Relaxed surfaces of TiTaCN (P63mc)

Miller indices refer to the conventional cell with roughly a = 3.0 Å, c = 10.4 Å. A slab's termination, or an adsorbate's site, needn't be the most stable one. Unless it was free, the lattice is the bulk crystal's, which may come from another functional.

A (10-10) slab (8 C, 8 N, 8 Ta and 8 Ti atoms), relaxed in r2SCAN:
32
Lattice="3.0309 0 0 0 10.3524 0 0 0 26.2744" pbc="T T F"
Ta 1.515 2.578 7.698
C 0 1.201 8.29
N 0 3.967 8.335
Ti 1.515 0.084 9.313
Ti 1.515 5.139 9.328
C 0 6.421 9.987
Ta 0 2.583 10.12
N 0 9.181 10.112
Ta 1.515 7.741 10.841
C 1.515 1.251 10.981
N 1.515 3.981 10.969
Ti 0 5.264 11.85
Ti 0 0.055 11.862
C 1.515 6.451 12.652
N 1.515 9.146 12.693
Ta 1.515 2.583 12.751
Ta 0 7.759 13.523
C 0 1.275 13.622
N 0 3.97 13.582
Ti 1.515 0.087 14.425
Ti 1.515 5.231 14.412
C 0 6.428 15.293
N 0 9.157 15.306
Ta 0 2.565 15.434
N 1.515 4.005 16.162
Ta 1.515 7.759 16.155
C 1.515 1.245 16.288
Ti 0 10.315 16.946
Ti 0 5.261 16.962
N 1.515 9.143 17.939
C 1.515 6.377 17.984
Ta 0 7.754 18.577

A (10-11) slab (10 C, 10 N, 10 Ta and 10 Ti atoms), relaxed in r2SCAN with the first 16 atoms held:
40
Lattice="3.0309 0 0 1.5155 10.68 0 0 0 28.5509" pbc="T T F"
C 1.515 10.167 11.87
C 1.515 4.719 12.294
Ti 3.031 8.809 12.428
N 3.031 2.125 12.539
N 1.515 7.357 12.963
Ta 3.031 5.789 13.468
Ti 1.515 3.146 13.7
Ta 3.031 0.342 13.892
C 3.031 9.521 14.414
C 3.031 4.074 14.838
Ti 1.515 8.164 14.972
N 1.515 1.48 15.083
N 3.031 6.712 15.507
Ta 1.515 5.144 16.012
Ti 3.031 2.501 16.245
Ta 3.031 10.376 16.436
N 3.031 3.212 7.768
Ti 1.515 4.156 8.652
Ta 3.031 1.601 8.95
C 1.515 0.105 9.206
C 3.031 5.344 9.709
Ti 1.515 9.451 9.951
N 1.515 2.748 10.065
N 3.031 8.022 10.437
Ta 1.515 6.432 10.822
Ti 3.031 3.814 11.211
Ta 1.515 0.992 11.373
C 1.515 8.872 16.958
C 1.515 3.413 17.406
Ti 3.031 7.521 17.466
N 3.031 0.823 17.635
N 1.515 6.08 18.054
Ta 3.031 4.503 18.545
Ti 1.515 1.811 18.801
Ta 1.515 9.649 18.916
C 3.031 8.294 19.574
Ti 1.515 6.834 19.909
C 3.031 2.735 20.016
N 3.031 5.45 20.6
Ta 1.515 3.953 20.897

A (20-21) slab (16 C, 16 N, 16 Ta and 16 Ti atoms), relaxed in r2SCAN with the first 28 atoms held:
64
Lattice="3.0309 0 0 1.5155 20.8705 0 0 0 27.0936" pbc="T T F"
N 1.515 13.655 11.356
Ta 1.515 1.78 11.614
Ti 3.031 9.676 11.733
Ta 1.515 17.406 11.831
C 1.515 5.6 12.099
C 3.031 0.355 12.316
N 1.515 8.3 12.441
Ti 3.031 14.811 12.384
N 3.031 3.055 12.658
Ta 1.515 12.05 12.916
Ti 3.031 19.946 13.035
Ta 3.031 6.805 13.133
C 1.515 15.87 13.401
C 3.031 10.625 13.618
Ti 1.515 4.21 13.686
N 1.515 18.57 13.743
N 3.031 13.325 13.96
Ta 3.031 1.45 14.218
Ti 1.515 9.345 14.337
Ta 3.031 17.075 14.435
C 3.031 5.27 14.703
C 1.515 0.025 14.92
N 3.031 7.97 15.045
Ti 1.515 14.481 14.988
N 1.515 2.725 15.262
Ta 3.031 11.72 15.521
Ti 1.515 19.616 15.639
Ta 1.515 6.475 15.738
N 3.031 3.554 7.783
Ta 1.515 12.698 7.934
C 3.031 11.25 8.34
Ti 1.515 4.584 8.549
N 3.031 14 8.749
Ta 3.031 2.084 9.15
Ti 1.515 9.997 9.211
C 3.031 5.901 9.465
C 1.515 0.627 9.594
N 3.031 8.648 9.861
Ti 1.515 15.039 9.894
N 1.515 3.361 10.121
Ta 3.031 12.389 10.324
Ta 1.515 7.111 10.435
Ti 1.515 20.269 10.509
C 3.031 16.202 10.756
C 1.515 10.952 11.003
Ti 3.031 4.553 11.131
N 3.031 18.919 11.2
C 3.031 15.542 16.013
Ti 3.031 3.849 16.298
C 1.515 10.287 16.258
N 3.031 18.26 16.364
N 1.515 13.032 16.508
Ta 1.515 1.038 16.772
Ti 3.031 8.936 16.804
Ta 1.515 16.764 17.033
C 1.515 4.901 17.396
Ti 3.031 14.165 17.5
C 1.515 20.65 17.61
N 1.515 7.664 17.665
Ta 3.031 6.206 18.139
Ti 3.031 19.243 18.122
C 1.515 15.155 18.667
N 1.515 17.925 18.956
Ta 3.031 16.459 19.416

A (10-13) slab (20 C, 20 N, 20 Ta and 20 Ti atoms), relaxed in r2SCAN with the first 26 atoms held:
80
Lattice="6.0619 0 0 1.5155 13.007 0 0 0 25.3458" pbc="T T F"
Ta 3.031 11.345 10.707
Ta 6.062 11.345 10.707
C 3.031 2.992 10.949
C 6.062 2.992 10.949
Ti 3.031 0.994 11.628
Ti 6.062 0.994 11.628
N 1.515 11.927 12.249
N 4.546 11.927 12.249
Ta 1.515 3.517 12.448
Ta 4.546 3.517 12.448
N 3.031 5.158 12.597
N 6.062 5.158 12.597
Ti 1.515 6.703 12.673
Ti 4.546 6.703 12.673
C 3.031 8.171 12.69
C 6.062 8.171 12.69
Ta 1.515 9.756 12.797
Ta 4.546 9.756 12.797
C 1.515 1.403 13.038
C 4.546 1.403 13.038
Ti 3.031 12.412 13.717
Ti 6.062 12.412 13.717
N 3.031 10.338 14.338
N 6.062 10.338 14.338
Ta 3.031 1.928 14.538
Ta 6.062 1.928 14.538
Ti 6.061 4.046 7.651
N 3.03 1.806 8.245
N 6.062 2.114 8.15
N 3.03 8.242 8.315
N 6.063 8.328 8.423
C 3.017 11.409 8.39
C 6.077 11.404 8.393
Ta 1.45 6.769 8.45
Ta 4.611 6.773 8.45
Ti 1.52 9.873 8.538
Ti 4.545 9.888 8.533
Ta 1.518 12.92 8.733
C 1.52 4.609 8.775
C 4.541 4.61 8.775
Ta 4.547 12.933 8.753
Ti 4.49 2.548 9.421
Ti 1.571 2.551 9.422
N 1.501 0.48 10.199
N 4.56 0.48 10.196
Ta 3.031 5.064 10.3
Ta 6.061 5.107 10.382
N 1.51 6.756 10.495
N 4.552 6.757 10.494
Ti 3.034 8.295 10.621
Ti 6.06 8.317 10.617
C 1.519 9.759 10.575
C 4.543 9.758 10.573
N 1.512 3.564 14.705
N 4.55 3.565 14.709
Ti 3.032 5.099 14.697
Ti 6.061 5.106 14.702
C 1.514 6.574 14.772
C 4.549 6.575 14.772
Ta 3.031 8.168 14.867
Ta 6.063 8.212 14.945
C 1.529 12.823 15.123
C 4.532 12.826 15.125
Ti 1.436 10.828 15.922
Ti 4.628 10.831 15.921
N 1.556 8.722 16.448
N 4.506 8.723 16.447
Ta 1.515 0.331 16.546
Ta 4.546 0.372 16.541
Ti 1.508 3.469 16.692
Ti 4.556 3.473 16.701
N 6.081 1.948 16.825
N 3.011 1.952 16.834
C 3.032 4.99 16.905
Ta 1.544 6.492 16.865
Ta 4.518 6.492 16.863
C 6.061 5.019 16.986
C 3.031 11.18 17.197
C 6.062 11.517 17.185
Ti 3.033 9.221 17.585
